Relaxed structures: WOF3

Sheets with different numbers of (100) layers were taken from layered WOF3, stacked as in the bulk. Indices refer to the conventional cell of the ordered crystal (Cmcm). Each sheet stands free in vacuum, and its atoms and in-plane lattice relaxed.

WOF3 (Cmcm), relaxed in r2SCAN+rVV10:
{"group": "Cmcm", "cell": {"a": 8.129, "b": 5.513, "c": 5.497}, "sites": [["F", "4b", 0, 0.5, 0], ["F", "8g", 0.2256, 0.2782, 0.25], ["O", "4a", 0, 0, 0], ["W", "4c", 0, 0.2225, 0.25]]}

WOF3 (Cmcm), relaxed in rVV10:
{"group": "Cmcm", "cell": {"a": 8.293, "b": 5.589, "c": 5.568}, "sites": [["F", "4b", 0, 0.5, 0], ["F", "8g", 0.2252, 0.2735, 0.25], ["O", "4a", 0, 0, 0], ["W", "4c", 0, 0.2226, 0.25]]}

A sheet of WOF3 (Cmcm), 1 layer, relaxed in r2SCAN+rVV10:
10
Lattice="5.4948 0 0 0 5.5314 0 0 0 16.7343" pbc="T T F"
F 3.957 1.383 6.547
F 1.538 4.149 6.547
O 0 0 8.367
F 2.747 0 8.367
W 4.268 1.383 8.367
O 0 2.766 8.367
F 2.747 2.766 8.367
W 1.226 4.149 8.367
F 3.957 1.383 10.188
F 1.538 4.149 10.188

A sheet of WOF3 (Cmcm), 1 layer, relaxed in rVV10:
10
Lattice="5.5761 0 0 0 5.5947 0 0 0 16.7343" pbc="T T F"
F 4.043 1.399 6.512
F 1.533 4.196 6.512
O 0 0 8.367
F 2.788 0 8.367
W 4.332 1.399 8.367
O 0 2.797 8.367
F 2.788 2.797 8.367
W 1.244 4.196 8.367
F 4.043 1.399 10.222
F 1.533 4.196 10.222

A sheet of WOF3 (Cmcm), 2 layers, relaxed in r2SCAN+rVV10:
20
Lattice="5.4954 0 0 0 5.5152 0 0 0 20.8807" pbc="T T F"
F 3.865 1.379 6.612
F 1.631 4.136 6.612
O 0 0 8.343
O 0 2.758 8.343
W 4.269 1.379 8.413
W 1.226 4.136 8.413
F 2.748 0 8.492
F 2.748 2.758 8.492
F 4.045 1.379 10.259
F 1.45 4.136 10.259
F 1.297 1.379 10.621
F 4.198 4.136 10.621
F 0 0 12.388
F 0 2.758 12.388
O 2.748 0 12.538
W 1.522 1.379 12.468
O 2.748 2.758 12.538
W 3.974 4.136 12.468
F 1.117 1.379 14.268
F 4.378 4.136 14.268

A sheet of WOF3 (Cmcm), 2 layers, relaxed in rVV10:
20
Lattice="5.5786 0 0 0 5.5825 0 0 0 20.8807" pbc="T T F"
F 3.985 1.396 6.517
F 1.594 4.187 6.517
O 0 0 8.313
O 0 2.791 8.313
F 2.789 0 8.413
W 4.335 1.396 8.361
F 2.789 2.791 8.413
W 1.244 4.187 8.361
F 4.105 1.396 10.236
F 1.474 4.187 10.236
F 1.315 1.396 10.645
F 4.263 4.187 10.645
F 0 0 12.467
W 1.545 1.396 12.52
F 0 2.791 12.467
W 4.033 4.187 12.52
O 2.789 0 12.568
O 2.789 2.791 12.568
F 1.196 1.396 14.364
F 4.383 4.187 14.364
